Relaxed surfaces of PbCrBO4 (Pnma)

Miller indices refer to the conventional cell with roughly a = 7.0 Å, b = 5.9 Å, c = 8.1 Å. A slab's termination, or an adsorbate's site, needn't be the most stable one. Unless it was free, the lattice is the bulk crystal's, which may come from another functional.

A (001) slab (16 B, 16 Cr, 64 O and 16 Pb atoms), relaxed in r2SCAN+rVV10:
112
Lattice="6.94 0 0 0 11.845 0 0 0 32.5577" pbc="T T F"
Pb 3.488 4.442 7.373
Pb 3.484 10.364 7.373
O 2.406 0.257 8.397
O 2.407 2.705 8.397
O 2.407 6.179 8.397
O 2.406 8.627 8.397
B 3.013 1.481 8.513
B 3.013 7.403 8.513
O 4.251 1.48 9.176
O 4.251 7.404 9.176
O 4.354 4.442 9.315
O 4.352 10.364 9.314
Cr 3.434 3.015 10.231
Cr 3.434 5.868 10.231
Cr 3.433 8.938 10.23
Cr 3.433 11.791 10.23
O 2.23 4.442 10.927
O 2.228 10.364 10.927
O 2.624 1.481 11.131
O 2.624 7.403 11.131
Pb 0.29 1.481 11.221
Pb 0.29 7.403 11.221
O 4.556 3.241 11.809
O 4.556 5.643 11.809
O 4.555 9.163 11.809
O 4.555 11.565 11.809
B 1.464 4.442 12.09
B 1.464 10.364 12.091
B 4.945 4.442 12.361
B 4.945 10.364 12.361
O 1.09 3.243 12.646
O 1.09 5.641 12.646
O 1.091 9.166 12.647
O 1.091 11.563 12.647
Pb 3.766 1.481 13.171
Pb 3.766 7.403 13.171
O 6.095 1.481 13.256
O 6.095 7.403 13.256
O 5.684 4.442 13.525
O 5.684 10.364 13.524
Cr 6.865 0.012 14.238
Cr 6.865 2.95 14.238
Cr 6.865 5.934 14.238
Cr 6.865 8.872 14.238
O 1.122 1.481 14.978
O 1.122 7.403 14.978
O 0.67 4.442 15.212
O 0.669 10.364 15.213
Pb 2.989 4.442 15.354
Pb 2.987 10.364 15.354
O 5.684 0.287 15.824
O 5.684 2.675 15.824
O 5.684 6.209 15.824
O 5.684 8.597 15.824
B 1.844 1.481 16.16
B 1.844 7.403 16.16
B 5.314 1.481 16.398
B 5.314 7.403 16.398
O 2.214 0.287 16.734
O 2.214 2.675 16.734
O 2.214 6.209 16.734
O 2.214 8.597 16.734
Pb 6.459 4.442 17.204
Pb 6.457 10.364 17.204
O 4.14 4.442 17.345
O 4.139 10.364 17.345
O 4.592 1.481 17.579
O 4.592 7.403 17.579
Cr 3.395 0.012 18.32
Cr 3.395 2.95 18.32
Cr 3.395 5.934 18.32
Cr 3.395 8.872 18.32
O 2.214 4.442 19.033
O 2.214 10.364 19.034
O 2.625 1.481 19.302
O 2.625 7.403 19.302
Pb 0.296 1.481 19.387
Pb 0.296 7.403 19.387
O 4.56 3.243 19.912
O 4.56 5.641 19.912
O 4.561 9.166 19.911
O 4.561 11.563 19.911
B 1.475 4.442 20.196
B 1.475 10.364 20.197
B 4.934 4.442 20.468
B 4.934 10.364 20.467
O 1.086 3.241 20.749
O 1.086 5.643 20.749
O 1.085 9.163 20.749
O 1.085 11.565 20.749
Pb 3.76 1.481 21.337
Pb 3.76 7.403 21.337
O 6.094 1.481 21.427
O 6.094 7.403 21.427
O 5.7 4.442 21.631
O 5.698 10.364 21.631
Cr 6.904 3.015 22.327
Cr 6.904 5.868 22.327
Cr 6.903 8.938 22.327
Cr 6.903 11.791 22.327
O 0.884 4.442 23.243
O 0.882 10.364 23.244
O 0.781 1.48 23.381
O 0.781 7.404 23.381
B 6.483 1.481 24.045
B 6.483 7.403 24.045
O 5.876 0.257 24.16
O 5.877 2.705 24.16
O 5.877 6.179 24.16
O 5.876 8.627 24.16
Pb 0.018 4.442 25.185
Pb 0.014 10.364 25.185

A (101) slab (16 B, 16 Cr, 64 O and 16 Pb atoms), relaxed in r2SCAN+rVV10 with the first 28 atoms held:
112
Lattice="11.845 0 0 5.9225 10.693 0 0 0 24.8562" pbc="T T F"
O 7.403 4.242 10.983
O 13.326 4.242 10.983
O 4.442 4.716 11.173
O 10.364 4.716 11.173
Pb 1.481 1.982 11.404
Pb 7.403 1.982 11.404
O 6.208 9.419 11.713
O 8.599 9.419 11.713
O 12.13 9.419 11.713
O 14.521 9.419 11.713
Pb 4.442 7.853 12.025
Pb 10.364 7.853 12.025
B 7.403 9.224 12.366
B 13.326 9.224 12.366
B 4.442 4.289 12.49
B 10.364 4.289 12.49
Pb 7.403 5.656 12.831
Pb 13.326 5.656 12.831
O 3.247 4.092 13.142
O 5.637 4.092 13.142
O 9.169 4.092 13.142
O 11.559 4.092 13.142
Pb 4.442 0.84 13.446
Pb 10.364 0.84 13.446
O 7.403 8.801 13.686
O 13.326 8.801 13.686
O 10.364 9.279 13.853
O 16.287 9.279 13.853
O 5.701 10.235 7.743
O 9.105 10.235 7.743
B 10.364 10.232 7.674
O 11.623 10.235 7.743
O 15.028 10.235 7.743
B 16.287 10.232 7.674
Pb 1.481 1.981 7.943
Pb 7.403 1.981 7.943
Pb 4.442 6.913 8.125
Pb 10.364 6.913 8.125
O 7.403 4.127 8.493
O 13.326 4.127 8.493
O 4.442 4.742 8.51
O 10.364 4.742 8.51
O 7.403 8.52 9.383
O 13.326 8.52 9.383
B 7.403 7.136 9.542
B 13.326 7.136 9.542
O 6.209 6.47 9.624
O 8.597 6.47 9.624
O 12.132 6.471 9.624
O 14.52 6.471 9.624
O 1.481 0.414 9.73
O 7.403 0.414 9.73
Cr 2.954 4.497 9.718
Cr 5.93 4.497 9.718
Cr 8.876 4.497 9.718
Cr 11.853 4.497 9.718
O 3.241 2.49 9.814
O 5.643 2.49 9.814
O 9.163 2.49 9.814
O 11.566 2.49 9.814
O 10.364 8.622 9.813
O 16.287 8.622 9.813
Cr 5.959 9.823 9.793
Cr 8.848 9.823 9.793
Cr 11.881 9.823 9.793
Cr 14.77 9.823 9.793
B 4.442 1.824 9.907
B 10.364 1.824 9.907
O 4.442 0.46 10.119
O 10.364 0.46 10.119
O 1.481 2.361 14.74
O 7.403 2.361 14.74
B 1.481 0.995 14.945
B 7.403 0.996 14.945
O 0.279 0.328 15.036
O 2.682 0.328 15.036
O 6.202 0.328 15.036
O 8.604 0.328 15.036
O 7.403 4.875 15.045
O 13.326 4.874 15.045
O 4.442 2.386 15.131
O 10.364 2.386 15.131
Cr 3.012 3.687 15.063
Cr 5.872 3.687 15.063
Cr 8.935 3.687 15.063
Cr 11.794 3.687 15.063
Cr 5.906 9.016 15.129
Cr 8.9 9.016 15.129
Cr 11.829 9.016 15.129
Cr 14.823 9.016 15.129
O 5.636 7.043 15.221
O 9.17 7.043 15.221
O 11.559 7.043 15.221
O 15.092 7.043 15.221
B 4.442 6.38 15.31
B 10.364 6.38 15.31
O 4.442 5 15.479
O 10.364 5 15.479
O 7.403 8.775 16.322
O 13.326 8.775 16.322
O 10.364 9.389 16.364
O 16.287 9.389 16.364
Pb 7.403 6.603 16.72
Pb 13.326 6.603 16.72
Pb 4.442 0.835 16.917
Pb 10.364 0.835 16.917
O 2.741 3.281 17.11
O 6.143 3.281 17.11
O 8.663 3.281 17.11
O 12.066 3.281 17.11
B 7.403 3.283 17.172
B 13.326 3.283 17.172

A (102) slab (24 B, 24 Cr, 96 O and 24 Pb atoms), relaxed in r2SCAN+rVV10:
168
Lattice="11.845 0 0 5.9225 16.0883 0 0 0 24.9475" pbc="T T F"
O 8.969 9.917 7.404
O 14.892 9.918 7.404
O 2.665 1.629 7.46
O 6.18 1.613 7.453
O 8.588 1.629 7.46
O 12.102 1.613 7.453
Cr 9.622 11.767 7.714
Cr 15.545 11.767 7.714
Pb 4.431 0.246 7.842
Pb 10.353 0.246 7.842
B 4.182 9.433 7.978
B 10.105 9.433 7.978
B 1.459 1.513 8.102
B 7.382 1.512 8.102
O 7.958 12.159 8.148
O 13.881 12.159 8.148
Pb 4.374 3.577 8.214
Pb 10.297 3.577 8.214
O 5.108 10.457 8.178
O 11.03 10.457 8.178
O 7.255 7.98 8.301
O 13.178 7.981 8.302
O 4.34 8.153 8.442
O 10.263 8.153 8.442
O 10.503 13.269 8.487
O 16.425 13.269 8.487
O 7.315 5.511 8.922
O 13.237 5.511 8.922
Cr 2.798 6.924 8.883
Cr 5.865 6.907 8.912
Cr 8.721 6.924 8.883
Cr 11.788 6.907 8.912
Pb 7.207 10.188 9.123
Pb 13.13 10.188 9.124
O 4.323 5.787 9.229
O 10.246 5.787 9.229
O 1.456 1.288 9.517
O 7.378 1.288 9.517
O 4.414 1.69 9.547
O 10.336 1.69 9.547
B 7.336 4.3 9.645
B 13.258 4.3 9.645
Pb 7.573 14.037 9.582
Pb 13.495 14.038 9.582
B 10.534 12.937 9.822
B 16.456 12.937 9.822
O 2.62 3.731 9.971
O 6.136 3.743 10.001
O 8.542 3.731 9.971
O 12.059 3.743 10.001
O 5.815 12.734 10.451
O 11.738 12.734 10.451
O 9.344 12.776 10.505
O 15.267 12.776 10.505
Cr 5.913 1.903 10.748
Cr 11.835 1.903 10.748
Cr 2.919 1.899 10.75
Cr 8.842 1.899 10.75
O 6.129 7.134 10.784
O 12.051 7.134 10.784
O 8.529 7.186 10.756
O 14.451 7.186 10.756
O 3.275 0.086 11.547
O 5.666 0.088 11.5
O 9.198 0.086 11.547
O 11.589 0.087 11.5
B 7.337 7.179 11.46
B 13.259 7.179 11.46
Pb 4.35 5.7 11.558
Pb 10.272 5.7 11.558
Pb 4.443 9.775 11.775
Pb 10.365 9.775 11.775
B 10.402 15.561 11.819
B 16.325 15.561 11.819
O 1.454 2.063 11.986
O 7.377 2.063 11.986
O 4.403 2.563 12.007
O 10.325 2.563 12.008
O 7.521 14.052 11.965
O 13.444 14.052 11.965
O 7.496 11.499 12.405
O 13.418 11.499 12.405
Cr 6.043 12.904 12.412
Cr 9.02 12.918 12.441
Cr 11.966 12.904 12.412
Cr 14.942 12.918 12.441
O 10.458 14.328 12.451
O 16.38 14.328 12.451
O 7.365 7.17 12.825
O 13.287 7.17 12.825
O 4.416 7.667 12.824
O 10.338 7.667 12.824
O 10.481 11.75 12.9
O 4.559 11.75 12.9
B 7.441 10.259 13.023
B 13.364 10.259 13.023
Pb 7.404 16.05 13.062
Pb 13.326 16.05 13.062
Pb 7.308 4.026 13.27
Pb 13.231 4.026 13.27
O 6.236 9.642 13.289
O 8.628 9.64 13.337
O 12.159 9.642 13.289
O 14.551 9.64 13.337
B 4.374 2.549 13.371
B 10.296 2.549 13.371
O 3.165 2.594 14.047
O 9.088 2.594 14.047
O 5.564 2.538 14.076
O 11.486 2.538 14.076
Cr 2.966 7.824 14.082
Cr 5.868 7.829 14.079
Cr 8.889 7.824 14.082
Cr 11.79 7.829 14.078
O 6.38 13.044 14.347
O 12.303 13.044 14.347
O 8.778 13.087 14.401
O 14.701 13.087 14.401
O 3.176 5.982 14.827
O 9.098 5.982 14.827
O 5.58 5.994 14.858
O 11.503 5.994 14.858
B 7.572 12.883 15.026
B 13.494 12.883 15.026
B 4.375 5.429 15.187
B 10.297 5.429 15.187
O 7.376 8.026 15.266
O 13.298 8.026 15.266
O 4.418 8.444 15.322
O 10.341 8.444 15.322
Pb 4.611 11.78 15.276
Pb 10.533 11.78 15.276
O 7.283 3.919 15.599
O 13.206 3.919 15.598
Pb 10.173 15.625 15.727
Pb 16.095 15.625 15.727
Cr 2.921 2.818 15.92
Cr 5.74 2.8 15.949
Cr 8.843 2.818 15.92
Cr 11.662 2.8 15.949
O 4.353 4.225 15.92
O 10.275 4.225 15.92
O 1.376 1.571 16.381
O 7.299 1.57 16.381
O 7.541 12.547 16.362
O 13.464 12.547 16.362
O 4.288 1.735 16.572
O 10.21 1.735 16.572
Pb 7.336 6.142 16.608
Pb 13.259 6.142 16.608
B 4.422 8.211 16.734
B 10.344 8.211 16.734
O 10.92 13.662 16.708
O 16.843 13.662 16.708
O 8.068 15.356 16.655
O 13.99 15.355 16.656
B 1.223 0.296 16.857
B 7.146 0.296 16.858
Pb 7.393 9.473 16.973
Pb 13.316 9.473 16.973
Cr 6.665 14.051 17.134
Cr 12.588 14.051 17.135
O 3.218 8.106 17.379
O 5.629 8.092 17.372
O 9.14 8.106 17.379
O 11.552 8.092 17.372
O 6.016 15.901 17.445
O 11.939 15.901 17.446

A (100) slab (16 B, 16 Cr, 64 O and 16 Pb atoms), relaxed in r2SCAN+rVV10:
112
Lattice="10.0624 0 0 3.0907 9.576 0 0 0 29.3928" pbc="T T F"
O 3.715 0.873 7.39
O 10.291 5.662 7.39
B 2.665 0.109 7.607
B 9.242 4.897 7.607
O 1.373 0.651 7.814
O 9.36 3.501 7.814
O 7.949 5.438 7.814
O 5.874 8.289 7.814
O 6.627 2.993 8.238
O 3.141 7.781 8.238
Pb 1.432 2.874 8.417
Pb 8.009 7.662 8.416
Cr 8.256 2.526 9.063
Cr 6.682 4.687 9.063
Cr 4.77 7.314 9.063
Cr 3.197 9.475 9.063
Pb 4.999 1.808 9.307
Pb 11.576 6.596 9.307
O 9.938 1.741 9.654
O 6.452 6.529 9.654
O 7.229 1.236 10.138
O 5.14 4.105 10.138
O 3.743 6.024 10.138
O 11.716 8.893 10.138
O 8.071 4.045 10.255
O 4.585 8.833 10.255
B 3.992 4.737 10.533
B 10.568 9.525 10.533
B 9.063 4.767 10.933
B 5.577 9.555 10.933
O 2.221 1.274 11.26
O 3.05 4.052 11.29
O 10.214 4.116 11.26
O 8.798 6.062 11.26
O 9.626 8.84 11.29
O 6.728 8.904 11.26
O 4.998 1.807 11.767
O 11.574 6.595 11.767
Pb 10.11 1.866 12.047
Pb 6.624 6.654 12.047
Cr 5.068 0.032 12.474
Cr 3.33 2.419 12.474
Cr 1.582 4.82 12.474
Cr 9.906 7.207 12.474
Pb 6.573 2.954 12.895
Pb 3.087 7.742 12.895
O 1.642 3.027 13.197
O 8.219 7.815 13.197
O 6.49 0.709 13.685
O 3.584 0.777 13.656
O 4.411 3.565 13.685
O 3.004 5.497 13.685
O 10.16 5.566 13.656
O 10.988 8.353 13.685
B 7.659 0.082 14.049
B 4.173 4.87 14.049
B 2.628 0.082 14.372
B 9.204 4.87 14.372
O 1.459 0.708 14.735
O 9.442 3.565 14.735
O 8.036 5.496 14.735
O 5.956 8.353 14.735
O 8.616 0.778 14.765
O 5.13 5.566 14.765
O 6.661 3.018 15.214
O 3.175 7.806 15.214
Pb 1.539 2.952 15.523
Pb 8.116 7.74 15.523
Cr 0.042 0.022 15.946
Cr 8.353 2.427 15.946
Cr 6.619 4.81 15.946
Cr 4.867 7.215 15.946
Pb 5.077 1.864 16.362
Pb 11.653 6.652 16.362
O 10.015 1.797 16.645
O 6.529 6.585 16.645
O 8.082 4.053 17.138
O 4.596 8.841 17.138
O 7.249 1.271 17.155
O 5.179 4.115 17.155
O 3.763 6.059 17.155
O 11.755 8.903 17.155
B 4.031 4.766 17.491
B 10.608 9.554 17.491
B 9.033 4.745 17.876
B 5.547 9.533 17.876
O 3.043 4.047 18.188
O 9.619 8.835 18.188
O 2.217 1.246 18.263
O 10.186 4.121 18.263
O 8.793 6.035 18.263
O 6.701 8.909 18.263
O 4.949 1.772 18.749
O 11.526 6.56 18.749
Pb 10.057 1.827 19.107
Pb 6.571 6.616 19.107
Cr 3.264 2.51 19.35
Cr 1.648 4.729 19.35
Cr 9.84 7.298 19.35
Cr 8.225 9.517 19.35
Pb 6.489 2.893 20.015
Pb 3.004 7.681 20.015
O 1.635 3.022 20.149
O 8.212 7.81 20.149
O 6.416 0.665 20.606
O 4.346 3.507 20.606
O 2.93 5.452 20.606
O 10.923 8.295 20.606
B 7.707 0.117 20.804
B 4.221 4.905 20.804
O 8.76 0.883 21.012
O 5.274 5.671 21.012
